Relaxed structures: P-4m2 Si3Ge(112) [diamond structure (110)] on Cmcm InBr(110)

2 cells of Si3Ge(112) on 3 of InBr(110), with [11-1] along [1-12]; the film is strained by +2.9% and +1.6% in the plane and −1.1% along its normal. The learned potential PET-MAD placed the film on the substrate, for up to three pairs of terminations. DFT then relaxed up to 6 Å on each side of the interface, with the rest of the substrate held and the rest of the film rigid, and the same atoms of each slab alone.

The interface (Br36Ge24H8In36Si72), relaxed in r2SCAN+rVV10:
176
Lattice="4.5398 6.509 0 -9.0797 6.509 0 0 0 61.44" pbc="T T F"
Br -3.417 2.601 6.631
Br 1.123 2.601 6.631
Br -3.417 9.11 6.631
In -7.952 6.478 7.768
In -3.412 6.478 7.768
In 1.128 6.478 7.768
In -1.134 3.89 8.286
In -5.674 10.399 8.286
In -1.134 10.399 8.286
Br -1.141 1.107 9.554
Br -5.681 7.616 9.554
Br -1.141 7.616 9.554
Br -3.414 4.267 10.843
Br 1.125 4.267 10.843
Br -3.414 10.776 10.843
In -7.945 7.985 11.904
In -3.405 7.985 11.904
In 1.135 7.985 11.904
In -5.675 5.611 12.778
In -1.135 5.611 12.778
In 3.405 5.611 12.778
Br -1.135 2.81 13.81
Br -5.675 9.319 13.81
Br -1.135 9.319 13.81
Br -7.945 5.832 15.094
Br -3.405 5.832 15.094
Br 1.135 5.832 15.094
In -3.405 3.031 16.126
In 1.135 3.031 16.126
In -3.405 9.54 16.126
In -5.675 7.166 17
In -1.135 7.166 17
In 3.405 7.166 17
Br -5.675 4.365 18.032
Br -1.135 4.365 18.032
Br -5.675 10.874 18.032
Br -7.945 7.387 19.316
Br -3.405 7.387 19.316
Br 1.135 7.387 19.316
In -3.405 4.586 20.348
In 1.135 4.586 20.348
In -3.405 11.095 20.348
In -1.135 2.212 21.222
In -5.675 8.721 21.222
In -1.135 8.721 21.222
Br -5.675 5.92 22.254
Br -1.135 5.92 22.254
Br 3.405 5.92 22.254
Br 1.135 2.433 23.538
Br -3.405 8.942 23.538
Br 1.135 8.942 23.538
In -7.945 6.141 24.57
In -3.405 6.141 24.57
In 1.135 6.141 24.57
In -1.135 3.767 25.444
In -5.675 10.276 25.444
In -1.135 10.276 25.444
Br -1.314 0.981 26.519
Br -1.17 7.438 26.489
Br -5.431 7.536 26.499
Br -3.567 3.93 27.524
Br -3.214 10.887 27.735
Br 1.005 4.051 28.081
In 0.831 7.13 28.557
In -4.276 6.258 28.91
In -7.06 6.188 29.729
In 3.505 6.169 30.036
In 1.097 2.343 30.212
Br -2.599 3.223 30.582
In -1.964 6.271 30.643
Br -1.473 9.198 30.612
Br -5.144 9.637 30.64
Si -6.597 5.747 32.404
Ge -4.223 6.512 32.426
Si 2.275 6.572 32.449
Ge 0.207 3.399 32.527
Si -0.01 5.819 32.485
Si -1.984 2.409 32.668
Si -4.329 8.905 32.749
Si -2.18 9.912 32.703
Si 3.493 5.773 34.342
Ge -7.818 6.599 34.335
Ge -3.257 3.384 34.444
Si 1.314 2.525 34.454
Si -3.266 5.814 34.508
Si -1.017 6.562 34.478
Si -0.949 8.955 34.457
Si -5.564 9.885 34.48
Si -6.686 5.801 36.337
Ge 2.426 6.594 36.344
Si -2.101 2.524 36.376
Si 0.144 3.337 36.354
Si 0.155 5.743 36.353
Si -4.437 6.603 36.378
Si -4.393 9.01 36.351
Ge -2.127 9.87 36.358
Si 1.262 2.499 38.262
Si -3.266 3.345 38.275
Si -3.278 5.753 38.262
Si 3.572 5.777 38.298
Si -7.806 6.6 38.275
Ge -1.007 6.596 38.285
Si -0.968 9.032 38.298
Ge -5.547 9.85 38.285
Si -2.138 2.506 40.18
Ge 0.133 3.349 40.203
Si -6.677 5.761 40.18
Si 0.172 5.785 40.216
Ge -4.407 6.603 40.203
Si 2.414 6.608 40.193
Si -4.368 9.04 40.216
Si -2.126 9.862 40.193
Si 1.312 2.538 42.133
Ge -3.267 3.357 42.121
Si -3.228 5.793 42.133
Si 3.542 5.768 42.098
Ge -7.806 6.611 42.121
Si -0.986 6.615 42.111
Si -0.997 9.023 42.098
Si -5.526 9.87 42.111
Si 0.154 3.368 44.029
Si 0.143 5.776 44.016
Si -4.385 6.623 44.029
Ge 2.414 6.619 44.039
Si -4.397 9.03 44.016
Ge -2.126 9.873 44.039
Si -2.087 2.546 44.051
Si -6.627 5.8 44.051
Si 1.283 2.529 45.933
Si -3.245 3.376 45.946
Si -3.257 5.784 45.933
Si -7.785 6.63 45.946
Si 3.593 5.808 45.969
Ge -0.986 6.626 45.956
Si -0.947 9.062 45.969
Ge -5.526 9.881 45.956
Si -2.116 2.537 47.851
Ge 0.154 3.379 47.874
Si -6.656 5.791 47.851
Si 0.193 5.816 47.887
Ge -4.386 6.634 47.874
Si 2.435 6.638 47.864
Si -4.347 9.07 47.887
Si -2.105 9.893 47.864
Si 1.33 2.563 49.804
Ge -3.254 3.378 49.789
Si -3.21 5.817 49.804
Si 3.558 5.78 49.76
Ge -7.794 6.632 49.789
Si -0.97 6.634 49.777
Si -0.982 9.035 49.76
Si -5.51 9.888 49.777
Si -2.07 2.55 51.711
Si 0.155 3.386 51.682
Si -6.609 5.805 51.711
Si 0.156 5.782 51.676
Si -4.385 6.641 51.682
Ge 2.424 6.627 51.704
Si -4.383 9.036 51.676
Ge -2.115 9.881 51.704
Si 1.29 2.523 53.553
Si -3.251 3.403 53.556
Si -3.25 5.777 53.553
Si 3.632 5.783 53.588
Ge -1.009 6.636 53.574
Si -7.79 6.658 53.556
Si -0.908 9.037 53.588
Ge -5.549 9.89 53.574
H -2.569 2.968 54.815
H 0.608 2.98 54.803
H -0.311 6.131 54.849
H -7.109 6.222 54.815
H -3.932 6.235 54.803
H 2.947 6.252 54.83
H -4.85 9.386 54.849
H -1.593 9.506 54.83

The strained slab of P-4m2 Si3Ge(112) [diamond structure (110)] alone (Ge24H8Si72), relaxed in r2SCAN+rVV10:
104
Lattice="4.5398 6.509 0 -9.0797 6.509 0 0 0 35.84" pbc="T T F"
Ge 0.357 3.289 6.673
Ge -4.183 6.544 6.673
Si 2.454 6.607 6.93
Si -2.085 9.862 6.931
Si -1.723 2.353 7.47
Si -6.263 5.608 7.471
Si 0.442 5.571 7.502
Si -4.098 8.825 7.503
Si 1.26 2.593 8.85
Si 3.578 5.761 8.813
Si -0.961 9.015 8.813
Ge -3.278 3.429 8.856
Si -3.279 5.848 8.85
Si -1.05 6.643 8.888
Ge -7.818 6.683 8.857
Si -5.59 9.898 8.889
Si -2.078 2.543 10.796
Si 0.159 3.363 10.782
Si -6.618 5.797 10.796
Si 0.175 5.763 10.761
Si -4.381 6.617 10.782
Ge 2.453 6.61 10.771
Si -4.365 9.018 10.761
Ge -2.087 9.864 10.771
Si 1.291 2.518 12.688
Si -3.238 3.365 12.701
Si -3.249 5.772 12.688
Si 3.6 5.796 12.724
Si -7.778 6.619 12.701
Ge -0.979 6.615 12.711
Si -0.94 9.051 12.724
Ge -5.518 9.869 12.711
Si -2.109 2.525 14.606
Ge 0.162 3.368 14.629
Si -6.649 5.78 14.606
Si 0.201 5.804 14.642
Ge -4.378 6.622 14.629
Si 2.442 6.627 14.619
Si -4.339 9.059 14.642
Si -2.097 9.881 14.619
Ge -3.238 3.375 16.547
Si 3.571 5.787 16.524
Ge -7.778 6.63 16.547
Si -0.957 6.634 16.537
Si -0.969 9.042 16.524
Si -5.497 9.889 16.537
Si 1.341 2.557 16.559
Si -3.199 5.812 16.559
Si 0.172 5.795 18.442
Si -4.368 9.05 18.442
Si -2.059 2.565 18.477
Si 0.183 3.387 18.454
Si -6.599 5.819 18.477
Si -4.357 6.642 18.454
Ge 2.442 6.638 18.465
Ge -2.098 9.892 18.465
Si 1.312 2.548 20.359
Si -3.217 3.395 20.372
Si -3.228 5.803 20.359
Si 3.621 5.827 20.395
Si -7.756 6.649 20.372
Ge -0.957 6.645 20.382
Si -0.918 9.081 20.395
Ge -5.497 9.9 20.382
Si -2.088 2.556 22.277
Ge 0.183 3.398 22.3
Si -6.628 5.81 22.277
Si 0.222 5.835 22.313
Ge -4.357 6.653 22.3
Si 2.464 6.657 22.29
Si -4.318 9.089 22.313
Si -2.076 9.912 22.29
Si 1.358 2.582 24.23
Ge -3.226 3.397 24.215
Si -3.181 5.836 24.23
Si 3.587 5.799 24.186
Ge -7.765 6.651 24.215
Si -0.941 6.653 24.203
Si -0.953 9.054 24.186
Si -5.481 9.907 24.203
Si -2.041 2.57 26.137
Si 0.183 3.405 26.108
Si -6.581 5.824 26.137
Si 0.185 5.801 26.102
Ge 2.453 6.646 26.131
Si -4.356 6.66 26.108
Si -4.355 9.055 26.102
Ge -2.087 9.9 26.131
Si 1.319 2.542 27.979
Si -3.222 3.422 27.982
Si -3.221 5.796 27.979
Si 3.661 5.802 28.014
Si -7.762 6.677 27.982
Ge -0.981 6.655 28
Si -0.879 9.056 28.014
Ge -5.521 9.909 28
H -2.54 2.987 29.241
H 0.637 2.999 29.229
H -7.08 6.241 29.241
H -3.903 6.254 29.229
H -0.282 6.15 29.275
H 2.975 6.271 29.256
H -4.822 9.405 29.275
H -1.565 9.525 29.256

The interface (Br36Ge24H8In36Si72), relaxed in r2SCAN+rVV10:
176
Lattice="4.5398 6.509 0 -9.0797 6.509 0 0 0 64" pbc="T T F"
In -1.139 2.464 7.684
In -5.679 8.973 7.684
In -1.139 8.973 7.684
Br -5.68 6.161 8.551
Br -1.14 6.161 8.551
Br 3.4 6.161 8.551
Br -3.407 2.763 9.746
Br 1.133 2.763 9.746
Br -3.407 9.272 9.746
In -7.931 6.324 10.683
In -3.391 6.324 10.683
In 1.149 6.324 10.683
In -1.125 4.05 11.921
In -5.665 10.559 11.921
In -1.125 10.559 11.921
Br -1.135 1.255 12.826
Br -5.675 7.764 12.826
Br -1.135 7.764 12.826
Br -3.405 4.277 14.111
Br 1.135 4.277 14.111
Br -3.405 10.786 14.111
In -7.945 7.985 15.142
In -3.405 7.985 15.142
In 1.135 7.985 15.142
In -5.675 5.611 16.017
In -1.135 5.611 16.017
In 3.405 5.611 16.017
Br -1.135 2.81 17.048
Br -5.675 9.319 17.048
Br -1.135 9.319 17.048
Br -7.945 5.832 18.333
Br -3.405 5.832 18.333
Br 1.135 5.832 18.333
In -3.405 3.031 19.364
In 1.135 3.031 19.364
In -3.405 9.54 19.364
In -5.675 7.166 20.238
In -1.135 7.166 20.238
In 3.405 7.166 20.238
Br -5.675 4.365 21.27
Br -1.135 4.365 21.27
Br -5.675 10.874 21.27
Br -7.945 7.387 22.555
Br -3.405 7.387 22.555
Br 1.135 7.387 22.555
In -3.405 4.586 23.586
In 1.135 4.586 23.586
In -3.405 11.095 23.586
In -1.135 2.212 24.46
In -5.675 8.721 24.46
In -1.135 8.721 24.46
Br -5.675 5.92 25.492
Br -1.135 5.92 25.492
Br 3.405 5.92 25.492
Br 0.993 8.935 26.752
Br -3.265 8.997 26.759
Br 1.168 2.417 26.882
In -7.804 6.102 27.851
In -3.327 6.117 27.895
In 0.987 6.175 27.854
In -1.116 10.012 28.727
In -5.738 10.372 28.707
In -1.113 3.776 28.788
Br -1.202 7.363 29.696
Br -5.094 7.6 29.86
Br 2.469 7.651 30.038
Br 1.195 3.596 30.562
In -8.217 7.157 31.086
Br -1.66 4.411 32.227
Br -3.973 10.602 32.25
In 1.52 6.853 32.679
In -5.066 7.098 32.667
Ge -0.434 0.945 33.84
Ge -4.943 4.412 33.797
Si -0.413 8.397 33.827
Si -7.2 8.447 33.86
Si 1.944 4.404 33.95
Si -2.674 7.468 33.953
Si -2.684 5.116 34.162
Si -4.892 11.566 34.191
Si -1.52 1.77 35.881
Ge -1.428 4.198 35.942
Si -6.016 5.088 35.876
Si 0.792 5.157 35.883
Ge -6.091 7.565 35.885
Si 0.693 7.597 35.861
Si -3.755 8.33 35.891
Si -3.677 10.715 35.977
Si -0.375 0.996 37.815
Si -4.894 4.284 37.813
Ge 1.913 4.28 37.83
Si -2.636 5.058 37.848
Ge -2.626 7.497 37.84
Si -0.369 8.387 37.819
Si -4.887 11.61 37.819
Si -7.214 8.347 37.852
Si -1.483 1.855 39.736
Si -1.495 4.263 39.749
Si -6.023 5.11 39.736
Si -6.035 7.517 39.749
Si 0.747 5.085 39.772
Ge 0.786 7.522 39.76
Si -3.793 8.34 39.772
Ge -3.754 10.776 39.76
Ge -0.354 1.005 41.677
Ge -4.894 4.26 41.677
Si 1.905 4.255 41.667
Si -2.624 5.102 41.654
Si -2.635 7.51 41.667
Si -0.393 8.332 41.69
Si -7.164 8.357 41.654
Si -4.933 11.587 41.69
Si -1.534 1.816 43.608
Ge -1.495 4.252 43.595
Si -6.074 5.07 43.608
Si 0.776 5.095 43.572
Ge -6.035 7.506 43.595
Si 0.765 7.502 43.585
Si -3.764 8.349 43.572
Si -3.775 10.757 43.585
Si -0.376 0.986 45.503
Si -4.916 4.24 45.503
Ge 1.905 4.244 45.513
Si -2.674 5.063 45.526
Ge -2.635 7.499 45.513
Si -7.214 8.317 45.526
Si -0.364 8.341 45.49
Si -4.904 11.596 45.49
Si -1.505 1.825 47.408
Si -1.516 4.232 47.421
Si -6.044 5.079 47.408
Si 0.726 5.055 47.444
Si -6.056 7.487 47.421
Ge 0.765 7.491 47.431
Si -3.814 8.309 47.444
Ge -3.775 10.746 47.431
Ge -0.376 0.975 49.349
Ge -4.916 4.229 49.349
Si 1.884 4.225 49.339
Si -2.645 5.072 49.325
Si -2.656 7.479 49.339
Si -7.185 8.326 49.325
Si -0.415 8.302 49.361
Si -4.954 11.556 49.361
Si 0.76 5.083 51.234
Si -3.78 8.337 51.234
Si -1.551 1.791 51.278
Ge -1.507 4.231 51.263
Si -6.091 5.046 51.278
Ge -6.047 7.485 51.263
Si 0.749 7.484 51.252
Si -3.791 10.738 51.252
Si -0.376 0.968 53.157
Si -4.916 4.222 53.157
Ge 1.894 4.236 53.179
Si -2.692 5.058 53.185
Ge -2.646 7.491 53.179
Si -7.231 8.312 53.185
Si -0.378 8.336 53.151
Si -4.918 11.59 53.151
Si -1.511 1.831 55.027
Si -1.511 4.205 55.031
Si -6.051 5.086 55.027
Si -6.05 7.46 55.031
Ge 0.788 7.481 55.049
Ge -3.752 10.736 55.049
Si 0.686 5.08 55.062
Si -3.854 8.335 55.062
H -0.83 1.374 56.278
H -5.369 4.628 56.278
H -2.192 4.641 56.289
H 1.372 4.611 56.304
H -6.732 7.895 56.289
H -3.168 7.866 56.304
H 0.089 7.986 56.323
H -4.451 11.241 56.323
